Relaxed structures: Fm-3m Pt(110) on I4/mcm W5Si3(110)

6 cells of Pt(110) on 2 of W5Si3(110), with [1-1-2] along [001]; the film is strained by +2.2% and −0.5% in the plane and −0.8% along its normal. The learned potential PET-MAD placed the film on the substrate, for up to three pairs of terminations. DFT then relaxed up to 6 Å on each side of the interface, with the rest of the substrate held and the rest of the film rigid, and the same atoms of each slab alone.

The interface (Pt54Si24W40), relaxed in r2SCAN+rVV10:
118
Lattice="4.9253 0 0 0 13.57 0 0 0 38.4" pbc="T T F"
Si 1.232 0.001 6.54
Si 3.695 6.786 6.54
Si 2.467 3.392 7.486
Si 0.005 10.177 7.486
W 0.03 2.014 7.594
W 4.89 4.77 7.596
W 2.493 8.799 7.594
W 2.427 11.555 7.596
W 2.559 1.022 8.478
W 2.37 5.763 8.479
W 0.097 7.807 8.478
W 4.833 12.548 8.479
Si 0.02 1.097 9.889
W 1.239 3.382 9.901
W 3.691 3.404 9.905
Si 4.91 5.69 9.889
Si 2.482 7.882 9.889
W 1.228 10.189 9.905
W 3.702 10.167 9.901
Si 2.448 12.475 9.889
W 2.462 1.002 11.231
W 2.466 5.783 11.231
W 0 7.787 11.231
W 0.003 12.568 11.231
Si 2.463 3.393 12.152
Si 0 10.178 12.152
W 0 2.029 12.264
W 0 4.756 12.264
W 2.463 8.814 12.264
W 2.463 11.541 12.264
Si 1.231 0 13.268
Si 3.694 0 13.268
Si 1.231 6.785 13.268
Si 3.694 6.785 13.268
W 2.463 2.029 14.272
W 2.463 4.756 14.272
W 0 8.814 14.272
W 0 11.541 14.272
Si 0.028 3.416 14.38
Si 2.438 10.152 14.375
W 0.003 1.037 15.272
W 2.47 12.533 15.265
W 0.001 5.792 15.357
W 2.462 7.77 15.353
Si 2.452 1.081 16.577
W 3.711 3.381 16.64
W 3.688 10.186 16.627
Si 0.023 12.485 16.571
W 1.247 3.392 16.679
Si 4.912 7.888 16.738
W 1.228 10.176 16.665
Si 2.483 5.676 16.756
W 0.012 0.957 18.02
W 2.47 12.595 18.017
W 4.91 5.737 18.119
W 2.472 7.843 18.111
W 2.55 1.958 18.866
W 4.87 11.612 18.857
Si 0.033 3.22 19.006
Si 2.461 10.329 18.997
W 2.572 4.629 19.104
W 4.821 8.949 19.06
Si 1.276 13.56 20.1
Si 1.238 6.779 20.153
Pt 3.679 6.828 20.531
Pt 3.698 13.535 20.503
Pt 0.209 4.566 20.834
Pt 2.097 9.027 20.84
Pt 1.817 2.448 21.172
Pt 0.412 11.059 21.197
Pt 2.74 4.683 22.277
Pt 2.857 11.379 22.342
Pt 1.024 0.028 22.357
Pt 4.251 2.305 22.371
Pt 1.045 6.833 22.431
Pt 4.339 8.979 22.392
Pt 3.502 0.055 23.743
Pt 0.234 4.557 23.746
Pt 1.864 2.307 23.818
Pt 3.504 6.818 23.759
Pt 1.891 9.114 23.752
Pt 0.249 11.368 23.829
Pt 1.056 0.047 25.143
Pt 4.335 2.303 25.141
Pt 2.698 4.572 25.109
Pt 4.347 9.078 25.138
Pt 2.7 11.356 25.139
Pt 1.057 6.822 25.157
Pt 3.523 0.038 26.533
Pt 1.882 2.3 26.533
Pt 0.24 4.561 26.533
Pt 3.523 6.823 26.533
Pt 1.882 9.085 26.533
Pt 0.24 11.346 26.533
Pt 1.063 0.037 27.883
Pt 4.346 2.299 27.883
Pt 2.704 4.56 27.883
Pt 1.063 6.822 27.883
Pt 4.346 9.084 27.883
Pt 2.704 11.345 27.883
Pt 3.528 0.036 29.246
Pt 1.886 2.298 29.246
Pt 0.244 4.559 29.246
Pt 3.528 6.821 29.246
Pt 1.886 9.083 29.246
Pt 0.244 11.345 29.246
Pt 1.069 0.038 30.751
Pt 4.352 2.3 30.751
Pt 2.711 4.562 30.751
Pt 1.069 6.823 30.751
Pt 4.352 9.085 30.751
Pt 2.711 11.347 30.751
Pt 3.534 0.037 31.895
Pt 1.892 2.299 31.895
Pt 0.25 4.56 31.895
Pt 3.534 6.822 31.895
Pt 1.892 9.084 31.895
Pt 0.25 11.345 31.895

The strained slab of Fm-3m Pt(110) alone (Pt54), relaxed in r2SCAN+rVV10:
54
Lattice="4.9253 0 0 0 13.57 0 0 0 24" pbc="T T F"
Pt 3.56 0.041 6.659
Pt 1.92 2.302 6.659
Pt 0.278 4.564 6.66
Pt 3.561 6.826 6.66
Pt 1.919 9.087 6.66
Pt 0.276 11.35 6.66
Pt 1.096 0.041 7.786
Pt 4.381 2.302 7.785
Pt 2.739 4.564 7.785
Pt 1.097 6.826 7.786
Pt 4.38 9.088 7.785
Pt 2.738 11.349 7.785
Pt 3.555 0.041 9.312
Pt 1.913 2.303 9.312
Pt 0.272 4.564 9.312
Pt 3.555 6.826 9.312
Pt 1.913 9.088 9.312
Pt 0.272 11.349 9.312
Pt 1.091 0.041 10.613
Pt 4.375 2.303 10.613
Pt 2.733 4.564 10.613
Pt 1.091 6.826 10.613
Pt 4.375 9.088 10.613
Pt 2.733 11.349 10.613
Pt 3.554 0.04 12.009
Pt 1.913 2.302 12.009
Pt 0.271 4.564 12.009
Pt 3.554 6.825 12.009
Pt 1.913 9.087 12.009
Pt 0.271 11.349 12.009
Pt 1.093 0.039 13.359
Pt 4.377 2.301 13.359
Pt 2.735 4.563 13.359
Pt 1.093 6.824 13.359
Pt 4.377 9.086 13.359
Pt 2.735 11.348 13.359
Pt 3.559 0.038 14.722
Pt 1.917 2.3 14.722
Pt 0.275 4.562 14.722
Pt 3.559 6.823 14.722
Pt 1.917 9.085 14.722
Pt 0.275 11.347 14.722
Pt 1.1 0.041 16.226
Pt 4.383 2.302 16.226
Pt 2.741 4.564 16.226
Pt 1.1 6.826 16.226
Pt 4.383 9.087 16.226
Pt 2.741 11.349 16.226
Pt 3.564 0.039 17.371
Pt 1.923 2.301 17.371
Pt 0.281 4.563 17.371
Pt 3.564 6.824 17.371
Pt 1.923 9.086 17.371
Pt 0.281 11.348 17.371

The interface (Pt54Si24W40), relaxed in r2SCAN+rVV10:
118
Lattice="4.9253 0 0 0 13.57 0 0 0 38.4" pbc="T T F"
Si 1.225 0.004 6.614
Si 3.686 0.002 6.619
Si 1.223 6.787 6.619
Si 3.688 6.789 6.614
W 4.925 2.027 7.728
Si 2.456 3.394 7.714
W 4.921 4.763 7.729
W 2.462 8.812 7.728
Si 4.919 10.179 7.714
W 2.459 11.548 7.729
W 2.461 1.048 8.674
W 2.461 5.738 8.675
W 4.924 7.833 8.674
W 4.924 12.523 8.675
Si 4.923 1.097 10.058
W 1.23 3.392 10.105
W 3.695 3.393 10.1
Si 0 5.688 10.058
Si 2.461 7.882 10.058
W 1.232 10.178 10.1
W 3.693 10.177 10.105
Si 2.462 12.473 10.058
W 2.462 0.999 11.423
W 2.466 5.785 11.423
W 0 7.784 11.423
W 0.003 12.57 11.423
Si 2.463 3.393 12.342
Si 0 10.178 12.342
W 0 2.029 12.454
W 0 4.756 12.454
W 2.463 8.814 12.454
W 2.463 11.541 12.454
Si 1.231 0 13.458
Si 3.694 0 13.458
Si 1.231 6.785 13.458
Si 3.694 6.785 13.458
W 2.476 2.035 14.489
W 2.474 4.77 14.496
W 4.903 8.799 14.505
W 4.91 11.526 14.487
Si 4.907 3.405 14.586
Si 2.477 10.167 14.595
W 0.013 1.016 15.469
W 4.922 5.801 15.483
W 2.454 7.764 15.494
W 2.454 12.561 15.485
W 1.268 3.392 16.841
Si 4.89 12.486 16.832
Si 2.49 1.09 16.864
W 3.736 3.405 16.912
Si 2.45 5.654 16.91
Si 4.916 7.907 16.918
W 1.201 10.168 16.853
W 3.654 10.179 16.938
W 4.884 5.747 18.136
W 2.442 7.816 18.127
W 0.041 1.061 18.174
W 2.408 12.502 18.197
W 0.049 11.506 19.13
W 2.571 2.111 19.186
Si 0.263 3.392 19.22
W 2.504 4.856 19.339
W 4.779 8.72 19.34
Si 2.218 10.112 19.304
Pt 3.679 13.464 20.289
Pt 1.208 0.157 20.509
Pt 0.34 6.049 20.656
Pt 2.136 8.063 20.745
Pt 3.637 10.497 21.096
Pt 4.061 3.662 21.157
Pt 1.601 2.813 21.524
Pt 2.659 5.722 22.114
Pt 4.462 8.092 22.183
Pt 1.126 10.355 22.259
Pt 4.352 1.289 22.385
Pt 2.622 12.588 22.491
Pt 0.223 5.734 23.514
Pt 1.925 7.976 23.596
Pt 1.866 1.29 23.714
Pt 3.466 3.541 23.719
Pt 3.535 10.255 23.736
Pt 0.197 12.562 23.68
Pt 1.006 3.547 24.967
Pt 2.667 5.771 24.984
Pt 4.357 7.982 25
Pt 1.048 10.253 25.02
Pt 4.328 1.257 25.076
Pt 2.663 12.532 25.11
Pt 1.85 1.232 26.43
Pt 3.491 3.493 26.43
Pt 0.208 5.755 26.43
Pt 1.85 8.017 26.43
Pt 3.491 10.278 26.43
Pt 0.208 12.54 26.43
Pt 4.314 1.232 27.779
Pt 1.031 3.494 27.779
Pt 2.672 5.756 27.779
Pt 4.314 8.017 27.779
Pt 1.031 10.279 27.779
Pt 2.672 12.541 27.779
Pt 1.854 1.233 29.143
Pt 3.496 3.495 29.143
Pt 0.212 5.757 29.143
Pt 1.854 8.018 29.143
Pt 3.496 10.28 29.143
Pt 0.212 12.542 29.143
Pt 4.32 1.231 30.647
Pt 1.037 3.493 30.647
Pt 2.679 5.755 30.647
Pt 4.32 8.016 30.647
Pt 1.037 10.278 30.647
Pt 2.679 12.54 30.647
Pt 1.86 1.232 31.792
Pt 3.502 3.494 31.792
Pt 0.218 5.756 31.792
Pt 1.86 8.017 31.792
Pt 3.502 10.279 31.792
Pt 0.218 12.541 31.792

The interface (Pt54Si24W40), relaxed in r2SCAN+rVV10:
118
Lattice="4.9253 0 0 0 13.57 0 0 0 38.4" pbc="T T F"
Si 2.461 3.393 6.809
Si 4.924 10.178 6.809
W 0.002 2.128 7.051
W 0.001 4.659 7.051
W 2.465 8.913 7.051
W 2.463 11.444 7.051
W 2.466 1.084 7.89
W 2.466 5.706 7.886
W 0.003 7.869 7.89
W 0.004 12.491 7.886
Si 4.925 1.072 9.27
W 1.244 3.392 9.255
W 3.686 3.394 9.253
Si 0.004 5.714 9.267
Si 2.462 7.857 9.27
W 1.223 10.179 9.253
W 3.707 10.177 9.255
Si 2.467 12.499 9.267
W 2.465 1.014 10.589
W 2.465 5.771 10.589
W 0.002 7.799 10.589
W 0.003 12.556 10.589
Si 2.462 3.392 11.534
Si 0 10.177 11.534
W 0.001 2.033 11.629
W 0 4.754 11.627
W 2.463 8.818 11.629
W 2.463 11.539 11.627
Si 1.231 0 12.633
Si 3.694 0 12.633
Si 1.231 6.785 12.633
Si 3.694 6.785 12.633
W 2.463 2.029 13.637
W 2.463 4.756 13.637
W 0 8.814 13.637
W 0 11.541 13.637
Si 0 3.393 13.749
Si 2.463 10.178 13.749
W 0.01 5.774 14.64
W 2.453 7.796 14.64
W 4.923 1.015 14.668
W 2.466 12.555 14.667
Si 2.462 1.073 16.01
W 1.23 3.36 16.028
W 3.7 3.365 16.037
Si 2.491 5.678 16.012
Si 4.898 7.891 16.011
W 1.234 10.209 16.029
W 3.689 10.203 16.037
Si 0 12.495 16.011
W 0.058 5.711 17.383
W 2.407 7.858 17.384
W 0.011 0.986 17.459
W 2.452 12.582 17.459
W 2.436 2.002 18.326
W 0.027 11.566 18.328
Si 0.021 3.433 18.432
W 2.454 4.689 18.361
W 0.01 8.88 18.361
Si 2.444 10.136 18.434
Si 3.695 6.784 19.18
Si 1.233 6.784 19.462
Si 3.695 0 19.579
Si 1.233 0.001 19.653
Pt 4.524 2.007 20.259
Pt 2.864 11.565 20.261
Pt 1.769 3.365 20.564
Pt 0.696 10.202 20.564
Pt 2.745 5.732 20.96
Pt 4.647 7.835 20.96
Pt 2.306 0.869 21.614
Pt 0.158 12.699 21.61
Pt 3.743 3.4 22.294
Pt 0.396 5.565 22.284
Pt 2.07 8.002 22.284
Pt 3.648 10.167 22.292
Pt 4.54 1.082 23.419
Pt 1.263 3.272 23.445
Pt 1.202 10.294 23.444
Pt 2.852 12.484 23.421
Pt 2.866 5.636 23.625
Pt 4.525 7.931 23.625
Pt 2.063 1.098 24.81
Pt 0.404 12.468 24.81
Pt 3.721 3.34 24.937
Pt 3.671 10.225 24.937
Pt 0.418 5.625 24.953
Pt 2.047 7.94 24.953
Pt 4.517 1.128 26.292
Pt 1.233 3.39 26.292
Pt 2.875 5.652 26.292
Pt 4.517 7.913 26.292
Pt 1.233 10.175 26.292
Pt 2.875 12.437 26.292
Pt 2.056 1.129 27.642
Pt 3.698 3.391 27.642
Pt 0.414 5.653 27.642
Pt 2.056 7.914 27.642
Pt 3.698 10.176 27.642
Pt 0.414 12.438 27.642
Pt 4.521 1.13 29.005
Pt 1.238 3.392 29.005
Pt 2.879 5.654 29.005
Pt 4.521 7.915 29.005
Pt 1.238 10.177 29.005
Pt 2.879 12.439 29.005
Pt 2.062 1.128 30.509
Pt 3.704 3.39 30.509
Pt 0.42 5.652 30.509
Pt 2.062 7.913 30.509
Pt 3.704 10.175 30.509
Pt 0.42 12.437 30.509
Pt 4.527 1.129 31.654
Pt 1.243 3.391 31.654
Pt 2.885 5.653 31.654
Pt 4.527 7.914 31.654
Pt 1.243 10.176 31.654
Pt 2.885 12.438 31.654
